Relaxed structures from a DFT study of these cases:
- MoCl5 adsorbed on a full inhibitor layer of hexanethiol (bound by HexSH → C6H13S* + ½ H2; 5.6 per nm²) on bare TiN(100)
- the reaction [C6H13S]* + MoCl5 → Cl* + [C6H13S]MoCl4 at a full inhibitor layer of hexanethiol (bound by HexSH → C6H13S* + ½ H2; 5.6 per nm²) on bare TiN(100)
- the reaction MoCl5 → MoCl4* + Cl* at a full inhibitor layer of hexanethiol (bound by HexSH → C6H13S* + ½ H2; 5.6 per nm²) on bare TiN(100)
- MoCl5 adsorbed on a full inhibitor layer of hexanethiol (bound by HexSH → C6H13S* + ½ H2; 5.6 per nm²), less one molecule per cell, on bare TiN(100)
- the reaction MoCl5 → MoCl4* + Cl* at a full inhibitor layer of hexanethiol (bound by HexSH → C6H13S* + ½ H2; 5.6 per nm²), less one molecule per cell, on bare TiN(100)
- the reaction [C6H13S]* + MoCl5 → Cl* + [C6H13S]MoCl4 at a full inhibitor layer of hexanethiol (bound by HexSH → C6H13S* + ½ H2; 5.6 per nm²), less one molecule per cell, on bare TiN(100)

They can include metastable forms and reference structures, such as a clean host or a free molecule. Learned potentials proposed many of the starting structures, and made any amorphous part.

A slab (C54Cl5H117MoN80S9Ti80, net moment 0.8 μB), relaxed in r2SCAN+rVV10 with the first 80 atoms held:
346
Lattice="13.3585 0 0 0 13.3585 0 0 0 32.5" pbc="T T F"
N 0 0 6
N 6.679 0 6
Ti 4.676 0.668 6
Ti 11.355 0.668 6
N 2.672 1.336 6
N 9.351 1.336 6
Ti 0.668 2.004 6
Ti 7.347 2.004 6
N 5.343 2.672 6
N 12.023 2.672 6
Ti 3.34 3.34 6
Ti 10.019 3.34 6
N 1.336 4.008 6
N 8.015 4.008 6
Ti 6.011 4.676 6
Ti 12.691 4.676 6
N 4.008 5.343 6
N 10.687 5.343 6
Ti 2.004 6.011 6
Ti 8.683 6.011 6
N 0 6.679 6
N 6.679 6.679 6
Ti 4.676 7.347 6
Ti 11.355 7.347 6
N 2.672 8.015 6
N 9.351 8.015 6
Ti 0.668 8.683 6
Ti 7.347 8.683 6
N 5.343 9.351 6
N 12.023 9.351 6
Ti 3.34 10.019 6
Ti 10.019 10.019 6
N 1.336 10.687 6
N 8.015 10.687 6
Ti 6.011 11.355 6
Ti 12.691 11.355 6
N 4.008 12.023 6
N 10.687 12.023 6
Ti 2.004 12.691 6
Ti 8.683 12.691 6
Ti 0 0 8.112
Ti 6.679 0 8.112
N 4.676 0.668 8.112
N 11.355 0.668 8.112
Ti 2.672 1.336 8.112
Ti 9.351 1.336 8.112
N 0.668 2.004 8.112
N 7.347 2.004 8.112
Ti 5.343 2.672 8.112
Ti 12.023 2.672 8.112
N 3.34 3.34 8.112
N 10.019 3.34 8.112
Ti 1.336 4.008 8.112
Ti 8.015 4.008 8.112
N 6.011 4.676 8.112
N 12.691 4.676 8.112
Ti 4.008 5.343 8.112
Ti 10.687 5.343 8.112
N 2.004 6.011 8.112
N 8.683 6.011 8.112
Ti 0 6.679 8.112
Ti 6.679 6.679 8.112
N 4.676 7.347 8.112
N 11.355 7.347 8.112
Ti 2.672 8.015 8.112
Ti 9.351 8.015 8.112
N 0.668 8.683 8.112
N 7.347 8.683 8.112
Ti 5.343 9.351 8.112
Ti 12.023 9.351 8.112
N 3.34 10.019 8.112
N 10.019 10.019 8.112
Ti 1.336 10.687 8.112
Ti 8.015 10.687 8.112
N 6.011 11.355 8.112
N 12.691 11.355 8.112
Ti 4.008 12.023 8.112
Ti 10.687 12.023 8.112
N 2.004 12.691 8.112
N 8.683 12.691 8.112
N 13.356 0.004 10.239
Ti 4.701 0.672 10.222
Ti 11.372 0.721 10.221
Ti 0.639 2.013 10.235
Ti 7.35 1.991 10.223
N 12.028 2.67 10.201
Ti 10.065 3.327 10.228
Ti 12.673 4.625 10.224
Ti 5.979 4.672 10.228
N 10.682 5.355 10.246
Ti 2.025 6.006 10.229
Ti 8.681 6.041 10.229
Ti 11.332 7.381 10.221
Ti 0.663 8.675 10.218
N 12.017 9.358 10.246
Ti 3.349 10.008 10.217
Ti 9.985 9.989 10.231
N 1.336 10.687 10.241
Ti 6.036 11.35 10.236
Ti 12.682 11.352 10.206
Ti 1.999 12.706 10.225
Ti 8.69 12.689 10.23
N 2.672 1.328 10.285
N 9.36 1.338 10.253
N 5.348 2.67 10.261
Ti 3.341 3.31 10.254
N 1.338 4.005 10.264
N 8.019 4.008 10.264
N 3.998 5.334 10.269
N 6.666 6.677 10.269
N 13.349 6.665 10.259
N 2.666 8.011 10.257
N 9.34 8.012 10.295
Ti 7.349 8.69 10.25
N 5.342 9.347 10.264
N 8.015 10.687 10.281
N 4.009 12.024 10.264
N 10.692 12.024 10.256
N 6.696 13.35 10.274
Ti 4.663 7.35 10.36
N 4.736 0.676 12.232
N 12.634 4.635 12.244
Ti 13.353 6.69 12.25
Ti 1.314 10.685 12.239
N 8.759 12.681 12.245
N 11.358 0.674 12.292
N 0.658 2.022 12.293
N 7.402 2.001 12.283
N 10.093 3.37 12.277
Ti 7.988 3.998 12.257
N 6.009 4.666 12.291
N 1.965 6.014 12.305
N 8.649 5.997 12.269
N 11.38 7.404 12.261
N 0.624 8.671 12.273
N 7.315 8.668 12.265
N 10.023 10.034 12.254
N 3.325 10.05 12.31
N 5.999 11.359 12.264
N 12.707 11.384 12.27
Ti 10.7 11.996 12.253
N 1.934 12.656 12.252
Ti 13.345 0.016 12.357
Ti 2.715 1.28 12.377
Ti 9.438 1.406 12.401
N 3.332 3.285 12.378
Ti 1.28 3.973 12.378
Ti 3.972 5.291 12.4
Ti 10.688 5.32 12.352
Ti 6.7 6.661 12.411
N 4.653 7.334 12.39
Ti 2.633 8.01 12.44
Ti 5.325 9.377 12.409
Ti 4.004 12.033 12.375
Ti 6.738 13.348 12.421
Ti 5.371 2.649 12.494
Ti 12.031 9.367 12.455
Ti 9.385 7.998 12.629
Ti 8.037 10.678 12.685
Ti 12.106 2.633 13.061
S 10.588 6.427 14.541
S 7.701 12.429 14.539
S 3.664 13.235 14.48
S 13.329 0.946 14.646
S 9.888 2.35 14.648
S 0.126 4.28 14.598
Mo 4.567 7.461 14.551
Cl 8.707 9.302 14.628
S 12.199 10.221 14.711
S 6.112 2.485 14.752
Cl 3.706 5.22 14.785
Cl 6.821 6.49 14.785
S 2.436 8.525 14.799
Cl 5.446 9.672 14.77
H 1.639 12.19 15.321
H 8.825 5.061 15.507
H 5.589 12.014 15.595
H 3.884 2.771 15.674
H 0.426 7.505 15.653
C 2.661 12.313 15.691
H 11.488 13.11 15.659
H 8.353 1.034 15.769
H 10.7 8.698 15.816
H 3.104 11.316 15.785
C 9.739 5.524 15.88
C 12.481 0.057 15.99
C 6.572 12.297 15.96
C 9.316 1.412 16.105
C 4.867 2.53 16.082
H 10.423 4.713 16.143
C 1.413 7.712 16.078
C 11.515 9.331 16.148
H 13.046 12.493 16.135
C 0.799 3.894 16.245
H 9.946 0.548 16.311
H 0.957 2.817 16.333
H 1.771 4.387 16.318
H 1.897 6.77 16.342
H 6.48 13.33 16.313
H 4.812 1.501 16.443
H 12.291 8.674 16.543
H 7.301 10.399 16.676
H 8.824 7.252 16.769
H 10.342 11.019 16.773
H 2.261 0.698 16.876
H 5.207 4.501 16.907
Cl 4.639 7.414 16.995
H 0.833 9.583 16.953
C 2.722 13.07 17.01
H 11.912 1.823 17.068
H 8.529 3.153 17.07
H 13.009 5.486 17.126
C 9.475 6.425 17.073
C 7.017 11.374 17.08
C 5.242 3.455 17.225
H 12.228 3.922 17.182
C 11.052 10.309 17.214
H 3.775 13.259 17.245
C 12.454 0.893 17.262
C 9.087 2.254 17.345
C 13.197 4.421 17.304
C 1.366 8.674 17.257
H 10.424 6.873 17.391
H 0.121 1.182 17.514
H 6.275 3.258 17.531
H 2.392 8.975 17.49
H 4.986 10.855 17.509
H 11.911 10.895 17.557
H 7.904 11.781 17.58
H 10.032 2.591 17.785
H 7.297 1.227 17.931
H 7.895 5.247 17.959
H 1.047 12.132 18.011
H 3.27 3.341 18.098
H 9.476 9.123 18.071
C 5.87 11.185 18.07
C 2.102 12.358 18.202
H 10.824 13.202 18.217
C 8.851 5.695 18.259
H 13.115 7.639 18.281
C 8.282 1.447 18.362
C 4.315 3.23 18.416
C 10.406 9.598 18.4
H 2.6 11.393 18.352
C 11.841 0.171 18.457
H 8.76 0.473 18.527
C 0.735 8.083 18.511
H 5.607 12.15 18.529
H 9.508 4.872 18.561
C 0.328 4.208 18.732
H 11.064 8.784 18.733
H 6.52 9.238 18.667
H 12.407 12.614 18.658
H 4.415 2.19 18.756
H 0.608 3.154 18.864
H 1.243 4.789 18.904
H 1.365 7.262 18.878
H 7.876 7.387 19.127
C 6.163 10.156 19.15
H 13.274 9.937 19.232
H 1.775 0.831 19.289
H 4.348 5.2 19.278
H 4.132 9.508 19.324
H 9.424 11.304 19.276
C 8.624 6.646 19.429
H 11.304 1.964 19.524
H 7.704 3.152 19.542
H 11.684 4.07 19.453
C 2.236 13.206 19.462
H 3.3 0.05 19.644
C 4.6 4.174 19.574
H 9.55 7.201 19.614
C 0.571 9.136 19.6
C 10.123 10.513 19.583
C 11.822 1.019 19.723
C 8.095 2.14 19.701
H 12.404 5.638 19.728
H 5.679 4.177 19.773
C 12.614 4.561 19.76
H 1.543 9.607 19.79
H 6.973 10.513 19.796
H 11.047 11.026 19.868
H 12.85 1.29 19.991
C 4.942 9.818 19.995
H 6.171 1.308 20.164
H 9.07 2.266 20.187
H 5.5 7.785 20.479
H 8.657 9.238 20.505
H 4.593 10.72 20.515
H 0.576 12.336 20.512
H 10.142 0.024 20.616
C 7.161 1.378 20.633
H 7.341 5.323 20.551
H 7.52 0.346 20.737
H 2.792 3.725 20.654
C 8.193 5.987 20.736
H 12.441 8.041 20.694
C 1.628 12.576 20.705
H 9.709 4.424 20.776
C 9.557 9.787 20.798
C 11.157 0.322 20.902
C 3.867 3.802 20.856
C 0.018 8.577 20.901
H 2.123 11.619 20.9
C 5.217 8.706 20.998
H 10.277 9.03 21.132
H 11.692 12.748 21.114
H 4.185 2.801 21.172
H 0.077 3.152 21.152
C 12.961 4.138 21.188
H 1.365 5.41 21.321
H 0.717 7.827 21.28
C 9.319 5.218 21.417
H 7.827 6.761 21.419
H 4.34 8.486 21.611
H 12.449 10.405 21.611
H 8.501 11.482 21.648
H 3.764 5.798 21.695
H 10.152 5.887 21.654
H 6.036 8.975 21.671
H 1.254 1.078 21.755
H 12.041 4.006 21.763
C 1.738 0.114 21.931
H 6.69 3.057 21.916
C 0.505 5.116 21.927
C 7.041 2.026 22.004
H 10.572 2.105 21.993
C 4.117 4.803 21.976
C 13.137 9.635 21.969
C 9.228 10.723 21.953
H 2.784 0.315 22.174
C 11.106 1.167 22.166
H 5.186 4.89 22.19
H 13.314 6.022 22.184
H 0.711 10.131 22.246
H 8.986 4.753 22.348
H 10.119 11.248 22.306
H 12.11 1.421 22.512
H 8.009 2.049 22.51
H 6.34 1.489 22.647
H 8.804 10.18 22.8
H 1.271 13.019 22.807
H 3.612 4.516 22.9
H 0.888 4.684 22.853
H 12.707 9.2 22.874
H 10.597 0.638 22.975

A slab (C48ClH104N80S8Ti80), relaxed in r2SCAN+rVV10 with the first 80 atoms held:
321
Lattice="13.3585 0 0 0 13.3585 0 0 0 32.5" pbc="T T F"
N 0 0 6
N 6.679 0 6
Ti 4.676 0.668 6
Ti 11.355 0.668 6
N 2.672 1.336 6
N 9.351 1.336 6
Ti 0.668 2.004 6
Ti 7.347 2.004 6
N 5.343 2.672 6
N 12.023 2.672 6
Ti 3.34 3.34 6
Ti 10.019 3.34 6
N 1.336 4.008 6
N 8.015 4.008 6
Ti 6.011 4.676 6
Ti 12.691 4.676 6
N 4.008 5.343 6
N 10.687 5.343 6
Ti 2.004 6.011 6
Ti 8.683 6.011 6
N 0 6.679 6
N 6.679 6.679 6
Ti 4.676 7.347 6
Ti 11.355 7.347 6
N 2.672 8.015 6
N 9.351 8.015 6
Ti 0.668 8.683 6
Ti 7.347 8.683 6
N 5.343 9.351 6
N 12.023 9.351 6
Ti 3.34 10.019 6
Ti 10.019 10.019 6
N 1.336 10.687 6
N 8.015 10.687 6
Ti 6.011 11.355 6
Ti 12.691 11.355 6
N 4.008 12.023 6
N 10.687 12.023 6
Ti 2.004 12.691 6
Ti 8.683 12.691 6
Ti 0 0 8.112
Ti 6.679 0 8.112
N 4.676 0.668 8.112
N 11.355 0.668 8.112
Ti 2.672 1.336 8.112
Ti 9.351 1.336 8.112
N 0.668 2.004 8.112
N 7.347 2.004 8.112
Ti 5.343 2.672 8.112
Ti 12.023 2.672 8.112
N 3.34 3.34 8.112
N 10.019 3.34 8.112
Ti 1.336 4.008 8.112
Ti 8.015 4.008 8.112
N 6.011 4.676 8.112
N 12.691 4.676 8.112
Ti 4.008 5.343 8.112
Ti 10.687 5.343 8.112
N 2.004 6.011 8.112
N 8.683 6.011 8.112
Ti 0 6.679 8.112
Ti 6.679 6.679 8.112
N 4.676 7.347 8.112
N 11.355 7.347 8.112
Ti 2.672 8.015 8.112
Ti 9.351 8.015 8.112
N 0.668 8.683 8.112
N 7.347 8.683 8.112
Ti 5.343 9.351 8.112
Ti 12.023 9.351 8.112
N 3.34 10.019 8.112
N 10.019 10.019 8.112
Ti 1.336 10.687 8.112
Ti 8.015 10.687 8.112
N 6.011 11.355 8.112
N 12.691 11.355 8.112
Ti 4.008 12.023 8.112
Ti 10.687 12.023 8.112
N 2.004 12.691 8.112
N 8.683 12.691 8.112
Ti 4.686 0.677 10.227
Ti 11.337 0.663 10.231
Ti 0.672 2.015 10.22
Ti 7.338 1.986 10.231
Ti 3.325 3.338 10.237
Ti 10.034 3.341 10.224
Ti 6.023 4.654 10.21
Ti 12.683 4.681 10.244
Ti 2.025 6.027 10.231
Ti 8.698 5.995 10.215
N 6.679 6.68 10.238
Ti 4.645 7.337 10.217
Ti 11.368 7.365 10.243
Ti 0.679 8.659 10.24
Ti 7.367 8.696 10.243
N 5.345 9.345 10.241
Ti 3.337 10.017 10.217
Ti 10.007 10.006 10.236
N 1.329 10.686 10.239
Ti 5.998 11.363 10.215
Ti 12.676 11.364 10.215
Ti 1.991 12.707 10.215
Ti 8.695 12.679 10.238
N 13.346 0.013 10.26
N 2.675 1.334 10.267
N 9.343 1.337 10.268
N 5.336 2.673 10.265
N 12.026 2.667 10.27
N 1.332 4.022 10.272
N 8.023 3.989 10.261
N 4.017 5.331 10.271
N 10.692 5.354 10.267
N 0.009 6.673 10.281
N 2.673 8.023 10.269
N 9.354 8.006 10.272
N 12.026 9.357 10.279
N 8.007 10.688 10.269
N 3.996 12.029 10.253
N 10.683 12.011 10.273
N 6.683 13.347 10.271
N 6.078 4.691 12.241
N 8.622 5.963 12.245
Ti 6.689 6.679 12.217
Ti 5.331 9.347 12.236
Ti 1.333 10.69 12.225
N 12.737 11.395 12.247
N 1.925 12.676 12.247
N 11.287 0.635 12.293
N 4.725 0.696 12.278
N 0.723 2.038 12.253
N 7.278 1.965 12.281
N 3.274 3.309 12.29
N 10.076 3.368 12.264
N 12.619 4.646 12.29
N 2.09 6.044 12.25
N 4.703 7.332 12.334
N 11.429 7.382 12.294
N 9.951 9.98 12.298
N 3.34 10.051 12.316
N 5.928 11.328 12.258
N 8.733 12.713 12.285
Ti 13.334 0.041 12.367
Ti 2.685 1.299 12.356
Ti 9.344 1.345 12.378
Ti 5.337 2.699 12.377
Ti 12.031 2.659 12.375
Ti 1.327 4.022 12.383
Ti 8.038 3.963 12.357
Ti 4.035 5.32 12.373
Ti 10.675 5.376 12.372
Ti 0.037 6.675 12.39
Ti 9.351 8.002 12.38
N 0.671 8.69 12.38
N 7.339 8.674 12.43
Ti 12.027 9.371 12.397
Ti 8 10.681 12.384
Ti 3.994 12.04 12.358
Ti 10.703 11.99 12.38
Ti 6.687 13.319 12.362
Ti 2.709 8.034 12.492
S 12.954 1.454 14.522
S 8.913 2.697 14.516
S 4.917 4.084 14.514
S 0.916 5.428 14.479
S 10.097 6.764 14.509
S 11.652 10.752 14.544
S 7.56 11.932 14.528
S 3.526 13.224 14.513
H 7.875 5.843 14.787
Cl 2.95 8.265 14.799
H 1.352 12.206 14.794
H 2.737 3.179 15.001
H 5.368 11.02 14.998
H 6.735 1.809 15.072
H 12.063 4.677 15.107
H 10.797 0.612 15.209
H 9.513 9.867 15.215
C 2.252 12.291 15.42
C 8.691 6.127 15.467
C 7.666 1.971 15.628
C 3.658 3.32 15.58
C 12.998 4.882 15.641
C 6.292 11.145 15.576
H 2.636 11.279 15.586
C 11.744 0.812 15.723
C 10.454 10.067 15.737
H 4.026 2.323 15.836
H 8.037 0.987 15.926
H 9.022 5.2 15.942
H 6.655 10.15 15.853
H 7.802 8.013 16.009
H 13.336 3.94 16.077
H 10.853 9.107 16.073
H 12.131 13.212 16.077
H 12.445 6.869 16.235
H 1.4 0.561 16.516
H 11.112 2.713 16.499
H 6.974 3.798 16.505
C 8.212 7.125 16.507
H 9.814 11.952 16.545
H 5.662 12.974 16.485
H 2.9 5.075 16.565
C 12.793 5.946 16.71
C 1.907 12.973 16.733
C 7.426 2.86 16.837
C 3.369 4.124 16.837
C 6.045 12.001 16.809
C 11.541 1.78 16.879
H 6.313 6.163 16.873
C 10.228 11.007 16.913
H 9.072 7.471 17.092
H 0.145 11.784 17.111
H 1.57 3.012 17.238
H 0.397 6.18 17.178
H 12.518 2.036 17.31
H 8.391 3.115 17.293
H 4.31 4.366 17.342
H 10.846 5.235 17.281
H 4.117 11.179 17.34
H 7.005 12.191 17.304
H 2.833 13.232 17.256
H 5.563 1.957 17.448
C 7.178 6.517 17.447
H 11.193 11.241 17.378
H 8.325 10.178 17.498
H 9.659 0.973 17.55
C 1.045 12.111 17.646
C 2.471 3.328 17.779
C 11.794 5.501 17.768
C 5.083 11.383 17.817
C 6.538 2.204 17.887
H 7.614 5.63 17.922
H 1.589 11.194 17.904
C 10.644 1.21 17.972
C 9.292 10.412 17.961
H 2.983 2.398 18.063
H 6.196 8.33 18.058
H 5.467 10.41 18.145
H 6.979 1.246 18.194
H 12.154 4.582 18.248
H 11.055 0.256 18.327
H 11.21 7.489 18.349
H 9.697 9.454 18.312
C 6.718 7.486 18.526
H 0.068 0.384 18.646
H 1.509 4.988 18.749
H 4.429 13.233 18.705
H 10.079 3.117 18.805
H 5.846 4.021 18.806
C 11.535 6.557 18.832
H 8.707 12.306 18.808
C 0.662 12.86 18.914
C 2.064 4.085 19.033
H 7.595 7.911 19.031
C 4.886 12.289 19.027
C 6.335 3.089 19.11
H 4.972 6.349 19.055
C 10.475 2.156 19.155
C 9.071 11.331 19.157
H 9.547 5.917 19.34
H 12.476 6.797 19.344
H 0.38 2.809 19.4
H 12.355 11.614 19.447
H 5.868 12.564 19.431
H 1.572 13.251 19.388
H 7.314 3.384 19.51
H 11.462 2.382 19.583
H 2.96 4.433 19.563
C 5.812 6.837 19.564
H 10.033 11.533 19.645
H 7.131 10.578 19.696
H 3.087 11.34 19.725
H 8.581 1.397 19.825
H 4.544 2.131 19.807
C 10.494 6.123 19.856
C 13.251 12.025 19.926
C 1.21 3.242 19.972
H 6.368 6.04 20.071
H 4.657 8.582 20.104
C 4.047 11.67 20.137
C 9.57 1.603 20.248
C 5.519 2.429 20.212
C 8.094 10.768 20.183
H 0.499 11.162 20.223
H 1.8 2.39 20.331
H 10.807 5.172 20.302
H 6.012 1.499 20.518
H 9.962 8.115 20.523
H 8.452 9.791 20.527
H 4.548 10.766 20.5
H 9.957 0.636 20.586
C 5.282 7.829 20.588
H 0.026 4.851 20.808
H 12.259 0.344 20.873
C 10.27 7.157 20.95
H 3.304 0.173 20.973
H 9.029 3.513 21.126
H 4.796 4.247 21.147
H 6.101 8.35 21.091
H 7.54 12.673 21.067
C 0.659 4.028 21.152
C 12.859 12.833 21.156
C 3.812 12.621 21.303
C 9.435 2.546 21.436
C 5.315 3.326 21.424
H 4.677 7.337 21.353
C 7.896 11.687 21.38
H 11.189 7.332 21.515
H 1.467 4.461 21.748
H 9.498 6.841 21.654
H 0.387 13.204 21.676
H 0.059 3.398 21.811
H 4.759 12.923 21.757
H 10.408 2.735 21.897
H 6.274 3.61 21.866
H 8.835 11.838 21.918
H 12.276 12.241 21.865
H 7.168 11.279 22.085
H 3.2 12.16 22.081
H 8.775 2.136 22.203
H 4.725 2.829 22.197

A molecule (C6Cl4H13MoS, net moment 1 μB), relaxed in r2SCAN+rVV10:
25
C6Cl4H13MoS
C -1.236 -1.104 3.967
C -1.547 -1.126 2.477
C -0.641 -0.203 1.673
C -0.94 -0.225 0.18
C -0.021 0.697 -0.616
C -0.345 0.645 -2.101
S 0.721 1.744 -3.093
H -1.354 -0.098 4.376
H -0.207 -1.418 4.157
H -1.895 -1.769 4.525
H -2.591 -0.839 2.313
H -1.449 -2.148 2.094
H -0.741 0.822 2.05
H 0.405 -0.487 1.837
H -1.985 0.061 0.012
H -0.835 -1.249 -0.198
H 1.02 0.398 -0.465
H -0.116 1.725 -0.254
H -0.268 -0.366 -2.497
H -1.351 1.025 -2.297
Mo 2.746 0.907 -3.547
Cl 3.195 2.949 -4.54
Cl 2.889 -0.118 -5.55
Cl 4.278 1.317 -1.946
Cl 2.27 -1.141 -2.557
